Relaxed structures: Pmc21 AlGaN2(100) [wurtzite (11-20)] on Cmc21 K2S3(010)

2 cells of AlGaN2(100) on 1 of K2S3(010), with [011] along [100]; the film is strained by +1.6% and −4.9% in the plane and +1.6% along its normal. The learned potential PET-MAD placed the film on the substrate, for up to three pairs of terminations. DFT then relaxed up to 6 Å on each side of the interface, with the rest of the substrate held and the rest of the film rigid, and the same atoms of each slab alone.

The interface (24 Al, 24 Ga, 16 K, 48 N and 24 S atoms), relaxed in r2SCAN+rVV10:
136
Lattice="7.2722 0 0 0 7.3464 0 0 0 51.2" pbc="T T F"
S 0.013 2.17 6.584
S 1.71 1.093 7.115
S 5.565 1.124 7.096
K 7.266 5.798 7.394
K 3.621 3.394 8.013
K 3.641 7.344 9.434
K 0.001 2.008 9.637
S 5.591 4.847 10.075
S 1.674 4.85 10.077
S 7.267 6.008 10.54
S 3.635 2.368 11.49
S 1.973 1.186 11.941
S 5.3 1.186 11.941
K 3.636 5.715 12.489
K 0 3.683 12.789
K 0 0.01 14.256
K 3.636 2.042 14.556
S 1.973 4.859 15.104
S 5.3 4.859 15.104
S 3.636 6.037 15.555
S 0 2.363 16.426
S 1.663 1.186 16.876
S 5.609 1.186 16.876
K 0 5.715 17.425
K 3.636 3.683 17.725
K 3.636 0.01 19.192
K 0 2.042 19.492
S 1.663 4.859 20.04
S 5.609 4.859 20.04
S 0.001 6.053 20.476
S 3.726 2.35 21.369
S 2.026 1.222 21.825
S 5.361 1.163 21.929
K 3.509 5.771 22.391
K 0.036 3.692 22.545
K 0.496 0.056 24.429
K 3.901 2.529 24.425
S 5.441 5.381 24.745
S 1.722 4.665 24.806
S 4.261 6.891 25.631
Ga 2.549 4.558 26.856
N 0.257 2.31 27.089
N 3.424 2.856 27.104
Ga 5.845 5.242 27.104
N 3.972 6.037 27.085
N 7.123 6.582 27.155
Ga 6.35 0.892 27.276
Ga 1.997 1.72 27.312
Al 4.425 2.768 28.638
Al 0.202 3.366 28.634
N 5.77 4.1 28.63
N 1.56 4.697 28.597
N 2.156 0.419 28.697
N 5.135 1.052 28.719
Al 0.844 6.411 28.665
Al 3.847 7.055 28.703
Ga 2.622 4.598 30.223
Ga 6.279 0.937 30.285
Ga 2.059 1.535 30.296
N 0.336 2.383 30.262
N 3.474 2.885 30.273
Ga 5.704 5.196 30.255
N 3.975 6.028 30.255
N 7.118 6.549 30.276
N 1.556 4.713 31.846
N 2.159 0.424 31.863
N 5.18 1.039 31.864
Al 4.46 2.76 31.857
Al 0.225 3.368 31.859
N 5.793 4.104 31.85
Al 0.828 6.423 31.862
Al 3.861 7.026 31.857
Ga 6.273 0.937 33.451
Ga 2.065 1.521 33.451
N 0.344 2.363 33.452
N 3.476 2.888 33.45
Ga 2.637 4.61 33.451
Ga 5.701 5.194 33.451
N 3.981 6.036 33.452
N 7.112 6.561 33.45
N 2.169 0.434 35.047
N 5.194 1.042 35.046
Al 4.466 2.76 35.046
Al 0.232 3.359 35.047
N 5.806 4.108 35.047
N 1.558 4.715 35.046
Al 0.83 6.433 35.046
Al 3.868 7.032 35.047
Ga 6.273 0.937 36.642
Ga 2.065 1.521 36.642
N 0.344 2.363 36.643
N 3.476 2.888 36.642
Ga 2.637 4.61 36.642
Ga 5.701 5.194 36.642
N 3.981 6.036 36.643
N 7.112 6.561 36.642
N 2.169 0.434 38.238
N 5.194 1.042 38.238
Al 4.466 2.76 38.237
Al 0.232 3.359 38.239
N 5.806 4.108 38.238
N 1.558 4.715 38.238
Al 0.83 6.433 38.237
Al 3.868 7.032 38.239
Ga 6.278 0.937 39.832
Ga 2.067 1.521 39.832
N 0.348 2.367 39.829
N 3.477 2.883 39.827
Ga 2.642 4.61 39.832
Ga 5.703 5.194 39.832
N 3.984 6.04 39.829
N 7.113 6.556 39.827
N 2.163 0.436 41.428
N 5.199 1.042 41.429
Al 4.471 2.756 41.405
Al 0.232 3.368 41.406
N 5.799 4.109 41.428
N 1.563 4.716 41.429
Al 0.835 6.429 41.405
Al 3.868 7.041 41.406
N 0.345 2.359 43.012
N 3.465 2.879 43.009
N 3.982 6.032 43.012
N 7.101 6.552 43.009
Ga 6.277 0.924 43.063
Ga 2.05 1.517 43.062
Ga 2.641 4.597 43.063
Ga 5.686 5.19 43.062
Al 4.649 2.719 44.416
Al 0.194 3.551 44.417
Al 1.013 6.393 44.416
Al 3.83 7.225 44.417
N 2.136 0.415 44.632
N 5.182 1.021 44.633
N 5.772 4.089 44.632
N 1.546 4.694 44.633

The strained slab of Pmc21 AlGaN2(100) [wurtzite (11-20)] alone (24 Al, 24 Ga and 48 N atoms), relaxed in r2SCAN+rVV10:
96
Lattice="7.2722 0 0 0 7.3464 0 0 0 30.72" pbc="T T F"
N 0.312 2.358 6.584
N 3.454 2.869 6.582
N 3.948 6.031 6.584
N 7.09 6.542 6.582
Ga 6.453 0.923 6.744
Ga 2.036 1.718 6.745
Ga 2.817 4.596 6.744
Ga 5.672 5.391 6.745
Al 4.46 2.748 8.136
Al 0.201 3.373 8.136
Al 0.824 6.421 8.136
Al 3.837 7.047 8.136
N 2.141 0.429 8.162
N 5.17 1.039 8.164
N 5.777 4.102 8.163
N 1.534 4.713 8.164
Ga 6.271 0.941 9.773
Ga 2.052 1.531 9.773
N 0.331 2.383 9.762
N 3.475 2.884 9.762
Ga 2.635 4.614 9.773
Ga 5.688 5.204 9.773
N 3.968 6.056 9.762
N 7.111 6.557 9.762
N 2.149 0.434 11.359
N 5.177 1.046 11.359
Al 4.454 2.762 11.355
Al 0.216 3.367 11.356
N 5.785 4.107 11.359
N 1.54 4.72 11.359
Al 0.818 6.435 11.355
Al 3.852 7.04 11.356
N 3.467 2.894 12.95
N 7.103 6.567 12.95
Ga 6.265 0.943 12.95
Ga 2.056 1.528 12.95
N 0.336 2.37 12.951
Ga 2.629 4.617 12.95
Ga 5.692 5.201 12.95
N 3.972 6.043 12.951
N 2.161 0.441 14.546
N 5.185 1.048 14.545
Al 4.457 2.766 14.545
Al 0.223 3.366 14.547
N 5.797 4.114 14.546
N 1.549 4.722 14.545
Al 0.821 6.439 14.545
Al 3.859 7.039 14.547
Ga 6.265 0.943 16.142
Ga 2.056 1.528 16.142
N 0.336 2.37 16.142
N 3.467 2.894 16.141
Ga 2.629 4.617 16.142
Ga 5.692 5.201 16.142
N 3.972 6.043 16.142
N 7.103 6.567 16.141
N 2.161 0.441 17.737
N 5.185 1.048 17.737
Al 4.457 2.766 17.737
Al 0.223 3.366 17.738
N 5.797 4.114 17.737
N 1.549 4.722 17.737
Al 0.821 6.439 17.737
Al 3.859 7.039 17.738
Ga 6.27 0.944 19.331
Ga 2.058 1.527 19.331
N 0.339 2.373 19.328
N 3.468 2.889 19.326
Ga 2.634 4.617 19.331
Ga 5.694 5.201 19.331
N 3.976 6.046 19.328
N 7.104 6.562 19.326
N 2.154 0.442 20.928
N 5.191 1.049 20.928
Al 4.463 2.763 20.905
Al 0.223 3.374 20.905
N 5.79 4.115 20.928
N 1.555 4.722 20.928
Al 0.827 6.436 20.905
Al 3.859 7.047 20.905
N 0.337 2.366 22.511
N 3.456 2.885 22.508
N 3.973 6.039 22.511
N 7.092 6.559 22.508
Ga 6.268 0.93 22.562
Ga 2.042 1.524 22.561
Ga 2.632 4.604 22.562
Ga 5.678 5.197 22.561
Al 4.641 2.726 23.915
Al 0.185 3.558 23.916
Al 1.004 6.399 23.915
Al 3.821 7.231 23.916
N 2.127 0.422 24.131
N 5.173 1.028 24.132
N 5.763 4.095 24.131
N 1.537 4.701 24.132

The interface (24 Al, 24 Ga, 16 K, 48 N and 24 S atoms), relaxed in r2SCAN+rVV10:
136
Lattice="7.2722 0 0 0 7.3464 0 0 0 51.2" pbc="T T F"
K 7.259 7.215 6.784
K 3.628 2.218 6.936
S 1.964 4.879 7.384
S 5.305 4.864 7.392
S 3.638 6.049 7.819
S 7.269 2.369 8.737
S 1.675 1.192 9.182
S 5.589 1.197 9.178
K 0.001 5.654 9.78
K 3.631 3.748 10.053
K 3.636 0.01 11.521
K 0 2.042 11.82
S 1.663 4.859 12.369
S 5.609 4.859 12.369
S 0 6.037 12.819
S 3.636 2.363 13.69
S 1.973 1.186 14.141
S 5.3 1.186 14.141
K 3.636 5.715 14.689
K 0 3.683 14.989
K 0 0.01 16.456
K 3.636 2.042 16.756
S 1.973 4.859 17.305
S 5.3 4.859 17.305
S 3.636 6.037 17.755
S 0 2.363 18.626
S 1.663 1.186 19.076
S 5.609 1.186 19.076
K 0 5.715 19.625
K 3.652 3.688 19.886
K 3.634 0 21.409
K 7.22 1.956 21.764
S 1.738 4.91 22.108
S 5.64 4.871 22.193
S 0.052 6.04 22.64
S 3.662 2.21 23.697
S 1.935 1.165 24.214
S 5.272 1.179 24.549
K 0.275 3.709 24.594
K 3.729 5.567 24.67
Ga 2.213 1.41 26.813
Ga 5.08 2.113 26.814
N 3.36 2.886 26.854
N 6.489 3.369 26.914
N 6.996 6.501 26.868
N 2.888 6.987 26.907
Ga 5.884 5.072 27.197
Ga 1.447 5.899 27.161
Al 6.883 0.218 28.415
N 5.188 0.937 28.405
N 0.985 1.508 28.381
Al 0.244 3.2 28.443
Al 3.258 3.825 28.434
N 1.555 4.567 28.499
N 4.563 5.203 28.517
Al 3.88 6.928 28.459
Ga 2.047 1.423 30.028
Ga 5.103 2.01 30.032
N 7.019 6.55 30.044
N 3.383 2.856 30.059
N 6.531 3.358 30.061
Ga 5.694 5.093 30.101
Ga 1.47 5.69 30.092
N 2.887 7.046 30.068
Al 6.906 0.184 31.648
N 5.204 0.924 31.642
N 0.965 1.527 31.639
Al 3.269 3.843 31.65
Al 0.237 3.236 31.653
N 1.565 4.586 31.662
N 4.588 5.204 31.664
Al 3.872 6.927 31.654
Ga 2.046 1.427 33.245
Ga 5.11 2.011 33.245
N 3.39 2.853 33.246
N 6.521 3.378 33.245
Ga 5.683 5.1 33.245
Ga 1.474 5.684 33.245
N 7.026 6.526 33.246
N 2.885 7.051 33.245
Al 6.913 0.176 34.841
N 5.215 0.924 34.841
N 0.967 1.532 34.84
Al 0.239 3.25 34.84
Al 3.277 3.849 34.841
N 1.579 4.598 34.841
N 4.603 5.205 34.84
Al 3.875 6.923 34.84
Ga 2.046 1.427 36.436
Ga 5.11 2.011 36.437
N 3.39 2.853 36.437
N 6.521 3.378 36.436
Ga 5.683 5.1 36.436
Ga 1.474 5.684 36.437
N 7.026 6.526 36.437
N 2.885 7.051 36.436
Al 6.913 0.176 38.033
N 5.215 0.924 38.032
N 0.967 1.532 38.032
Al 0.239 3.25 38.032
Al 3.277 3.849 38.033
N 1.579 4.598 38.032
N 4.603 5.205 38.032
Al 3.875 6.923 38.032
Ga 2.051 1.427 39.626
Ga 5.112 2.011 39.626
N 3.393 2.857 39.623
N 6.522 3.373 39.621
Ga 5.688 5.1 39.626
Ga 1.476 5.684 39.626
N 7.029 6.53 39.623
N 2.886 7.046 39.621
Al 6.913 0.184 41.2
N 5.208 0.926 41.222
N 0.972 1.532 41.223
Al 0.244 3.246 41.2
Al 3.277 3.858 41.2
N 1.572 4.599 41.222
N 4.609 5.206 41.223
Al 3.881 6.919 41.2
N 3.391 2.849 42.806
N 6.51 3.369 42.803
N 7.027 6.522 42.806
N 2.874 7.042 42.803
Ga 2.05 1.414 42.857
Ga 5.096 2.007 42.856
Ga 5.686 5.087 42.857
Ga 1.459 5.68 42.856
Al 6.875 0.368 44.212
Al 0.422 3.209 44.21
Al 3.239 4.041 44.212
Al 4.058 6.882 44.21
N 5.181 0.905 44.426
N 0.955 1.511 44.427
N 1.545 4.579 44.426
N 4.591 5.184 44.427

The interface (24 Al, 24 Ga, 16 K, 48 N and 24 S atoms), relaxed in r2SCAN+rVV10:
136
Lattice="7.2722 0 0 0 7.3464 0 0 0 51.2" pbc="T T F"
K 7.259 7.215 6.791
K 3.628 2.218 6.943
S 1.964 4.879 7.391
S 5.305 4.864 7.399
S 3.638 6.049 7.826
S 7.269 2.369 8.743
S 1.675 1.192 9.188
S 5.589 1.197 9.185
K 0.001 5.654 9.786
K 3.631 3.748 10.059
K 3.636 0.01 11.527
K 0 2.042 11.827
S 1.663 4.859 12.375
S 5.609 4.859 12.375
S 0 6.037 12.826
S 3.636 2.363 13.696
S 1.973 1.186 14.147
S 5.3 1.186 14.147
K 3.636 5.715 14.696
K 0 3.683 14.995
K 0 0.01 16.463
K 3.636 2.042 16.762
S 1.973 4.859 17.311
S 5.3 4.859 17.311
S 3.636 6.037 17.762
S 0 2.363 18.632
S 1.663 1.186 19.083
S 5.609 1.186 19.083
K 0 5.715 19.631
K 3.648 3.688 19.882
K 3.631 0.001 21.408
K 7.221 1.937 21.773
S 1.73 4.906 22.117
S 5.633 4.861 22.18
S 0.04 6.028 22.647
S 3.636 2.18 23.731
S 1.904 1.16 24.297
S 5.258 1.158 24.581
K 0.233 3.699 24.581
K 3.728 5.569 24.645
Al 2.236 1.329 26.842
N 3.37 2.755 26.848
Al 5.072 2.09 26.854
N 6.425 3.321 26.899
N 7.022 6.354 26.86
N 2.829 6.932 26.889
Al 5.929 4.993 27.245
Al 1.44 5.872 27.218
Ga 6.914 0.162 28.432
N 5.212 1.002 28.432
N 1.113 1.459 28.408
Ga 3.3 3.764 28.443
Ga 0.262 3.165 28.459
N 1.583 4.622 28.547
Ga 3.892 6.899 28.466
N 4.694 5.162 28.561
Al 2.073 1.354 30.059
Al 5.102 1.97 30.065
N 3.397 2.704 30.081
N 6.445 3.31 30.084
Al 5.713 5.028 30.135
Al 1.468 5.643 30.129
N 7.034 6.395 30.071
N 2.799 6.991 30.088
Ga 6.943 0.129 31.677
N 5.223 0.978 31.67
N 1.09 1.482 31.667
Ga 0.246 3.204 31.683
Ga 3.306 3.785 31.675
N 1.586 4.638 31.697
N 4.711 5.158 31.699
Ga 3.88 6.894 31.68
Al 2.066 1.361 33.277
Al 5.104 1.96 33.278
N 3.406 2.708 33.277
N 6.43 3.316 33.277
Al 5.702 5.034 33.277
Al 1.468 5.633 33.278
N 7.042 6.382 33.277
N 2.794 6.989 33.277
Ga 6.937 0.122 34.873
N 5.217 0.964 34.874
N 1.076 1.488 34.873
Ga 0.237 3.211 34.873
Ga 3.301 3.795 34.873
N 1.581 4.637 34.874
N 4.712 5.162 34.873
Ga 3.873 6.884 34.873
Al 2.066 1.361 36.468
Al 5.104 1.96 36.469
N 3.406 2.708 36.469
N 6.43 3.316 36.468
Al 5.702 5.034 36.468
Al 1.468 5.633 36.469
N 7.042 6.382 36.469
N 2.794 6.989 36.468
Ga 6.937 0.122 38.065
N 5.217 0.964 38.065
N 1.076 1.488 38.064
Ga 0.237 3.211 38.064
Ga 3.301 3.795 38.065
N 1.581 4.637 38.065
N 4.712 5.162 38.064
Ga 3.873 6.884 38.064
Al 2.066 1.358 39.654
Al 5.099 1.962 39.654
N 3.397 2.703 39.654
N 6.422 3.316 39.654
Al 5.702 5.031 39.654
Al 1.463 5.636 39.654
N 7.034 6.376 39.654
N 2.786 6.989 39.654
Ga 6.932 0.127 41.229
Ga 0.244 3.207 41.23
Ga 3.296 3.8 41.229
Ga 3.88 6.88 41.23
N 5.212 0.977 41.254
N 1.085 1.478 41.253
N 1.576 4.651 41.254
N 4.721 5.152 41.253
N 3.386 2.702 42.846
N 6.419 3.305 42.846
N 7.022 6.376 42.846
N 2.783 6.979 42.846
Al 2.075 1.34 42.869
Al 5.08 1.971 42.87
Al 5.711 5.013 42.869
Al 1.444 5.644 42.87
Ga 6.914 0.326 44.25
Ga 3.278 3.999 44.25
Ga 0.439 3.187 44.251
Ga 4.075 6.86 44.251
N 5.188 0.959 44.425
N 1.071 1.459 44.426
N 1.552 4.632 44.425
N 4.707 5.132 44.426

The strained slab of Pmc21 AlGaN2(100) [wurtzite (11-20)] alone (24 Al, 24 Ga and 48 N atoms), relaxed in r2SCAN+rVV10:
96
Lattice="7.2722 0 0 0 7.3464 0 0 0 30.72" pbc="T T F"
N 3.374 2.699 6.571
N 6.431 3.297 6.572
N 7.011 6.372 6.571
N 2.795 6.97 6.572
Al 2.256 1.322 6.786
Al 5.07 2.159 6.785
Al 5.892 4.995 6.786
Al 1.434 5.832 6.785
Ga 6.922 0.12 8.149
Ga 3.286 3.793 8.149
N 5.216 0.969 8.202
N 1.073 1.476 8.203
Ga 0.245 3.197 8.151
N 1.58 4.642 8.202
N 4.709 5.149 8.203
Ga 3.881 6.87 8.151
Al 2.071 1.356 9.808
Al 5.102 1.969 9.808
N 3.397 2.711 9.787
N 6.437 3.315 9.788
Al 5.707 5.029 9.808
Al 1.466 5.643 9.808
N 7.033 6.384 9.787
N 2.801 6.988 9.788
Ga 6.943 0.121 11.384
N 5.223 0.971 11.392
N 1.081 1.485 11.391
Ga 0.243 3.214 11.385
Ga 3.306 3.794 11.384
N 1.587 4.644 11.392
N 4.717 5.158 11.391
Ga 3.879 6.887 11.385
Al 2.067 1.361 12.983
Al 5.104 1.961 12.984
N 3.406 2.709 12.983
N 6.43 3.317 12.983
Al 5.703 5.035 12.983
Al 1.468 5.634 12.984
N 7.042 6.383 12.983
N 2.794 6.99 12.983
Ga 6.938 0.123 14.579
N 5.217 0.965 14.58
N 1.076 1.49 14.578
Ga 0.238 3.212 14.579
Ga 3.302 3.796 14.579
N 1.581 4.638 14.58
N 4.713 5.163 14.578
Ga 3.874 6.885 14.579
Al 2.067 1.361 16.174
Al 5.104 1.961 16.175
N 3.406 2.709 16.174
N 6.43 3.317 16.174
Al 5.703 5.035 16.174
Al 1.468 5.634 16.175
N 7.042 6.383 16.174
N 2.794 6.99 16.174
Ga 6.938 0.123 17.77
N 5.217 0.965 17.771
N 1.076 1.49 17.77
Ga 0.238 3.212 17.77
Ga 3.302 3.796 17.77
N 1.581 4.638 17.771
N 4.713 5.163 17.77
Ga 3.874 6.885 17.77
Al 2.066 1.359 19.359
Al 5.1 1.963 19.36
N 3.398 2.704 19.36
N 6.423 3.317 19.36
Al 5.702 5.032 19.359
Al 1.464 5.636 19.36
N 7.034 6.377 19.36
N 2.787 6.99 19.36
Ga 6.933 0.128 20.935
Ga 0.244 3.208 20.936
Ga 3.297 3.801 20.935
Ga 3.88 6.881 20.936
N 5.213 0.978 20.959
N 1.085 1.479 20.959
N 1.577 4.652 20.959
N 4.721 5.152 20.959
Al 2.075 1.341 22.575
Al 5.08 1.972 22.576
N 3.387 2.703 22.552
N 6.42 3.306 22.552
Al 5.712 5.014 22.575
Al 1.444 5.646 22.576
N 7.023 6.377 22.552
N 2.784 6.979 22.552
Ga 6.915 0.327 23.956
Ga 0.44 3.188 23.956
Ga 3.279 4 23.956
Ga 4.076 6.861 23.956
N 5.188 0.96 24.131
N 1.071 1.46 24.132
N 1.552 4.633 24.131
N 4.707 5.133 24.132
